Relaxed point defects in GaIr2 (Pbam)

Each is one defect in a periodic cell, named by the atoms that it adds and removes. Nearby atoms may have rearranged, and its site needn't be the most stable one. Unless it was free, the lattice is the bulk crystal's, which may come from another functional.

One Ir vacancy (Ga24Ir47), relaxed in r2SCAN:
71
Lattice="-9.2531 0 0 4.6266 0 8.4134 0 12.9942 0" pbc="T T T"
Ir -4.616 0.019 0.032
Ga -6.26 2.089 0.025
Ga -1.535 2.087 0.003
Ga -5.348 8.591 0
Ga -0.702 8.573 0.003
Ir -9.231 12.941 0.03
Ga -8.557 4.335 0.051
Ir -6.975 0.015 1.402
Ir -2.287 0.046 1.402
Ir -3.863 2.262 1.402
Ir -6.246 4.242 1.402
Ir -1.604 4.244 1.402
Ir -4.615 6.485 1.402
Ir 0.017 6.461 1.402
Ir -7.705 8.739 1.402
Ir -3.1 8.743 1.402
Ir -0.811 10.728 1.402
Ir -5.389 10.779 1.402
Ir -4.616 0.019 2.772
Ga -6.26 2.089 2.78
Ga -1.535 2.087 2.802
Ga 0.696 4.335 2.754
Ga -3.913 4.404 2.815
Ir -6.931 6.498 2.839
Ga -5.348 8.591 2.804
Ga -0.702 8.573 2.801
Ga -7.64 10.875 2.818
Ga -3.038 10.914 2.808
Ir 0.022 12.941 2.775
Ir -2.297 6.521 2.85
Ir -6.941 0.001 4.202
Ir -2.314 0.006 4.213
Ir -3.857 2.244 4.212
Ir 0.776 2.25 4.174
Ir -6.174 4.237 4.192
Ir -1.542 4.24 4.201
Ir -4.613 6.489 4.19
Ir 0.021 6.473 4.186
Ir 1.545 8.742 4.209
Ir -3.084 8.752 4.211
Ir -5.386 10.745 4.208
Ir -0.772 10.749 4.198
Ir -4.629 0.004 5.628
Ir -0.003 0.004 5.59
Ga -1.594 2.089 5.615
Ga 3.032 2.089 5.602
Ga -3.916 4.398 5.619
Ga 0.711 4.398 5.599
Ir -2.302 6.494 5.603
Ir 2.325 6.494 5.615
Ga -5.332 8.58 5.615
Ga -0.706 8.58 5.602
Ga -3.025 10.908 5.61
Ga 1.601 10.908 5.607
Ir -2.314 0.001 7.016
Ir 2.313 0.006 7.005
Ir 0.77 2.244 7.005
Ir -3.851 2.25 7.044
Ir -1.547 4.237 7.025
Ir 3.084 4.24 7.016
Ir -4.606 6.473 7.032
Ir 0.014 6.489 7.028
Ir -3.081 8.742 7.009
Ir 1.543 8.752 7.007
Ir -0.759 10.745 7.01
Ir 3.854 10.749 7.02
Ga 0.713 4.404 8.403
Ir -2.304 6.498 8.379
Ir 2.33 6.521 8.368
Ga -3.013 10.875 8.4
Ga 1.589 10.914 8.41
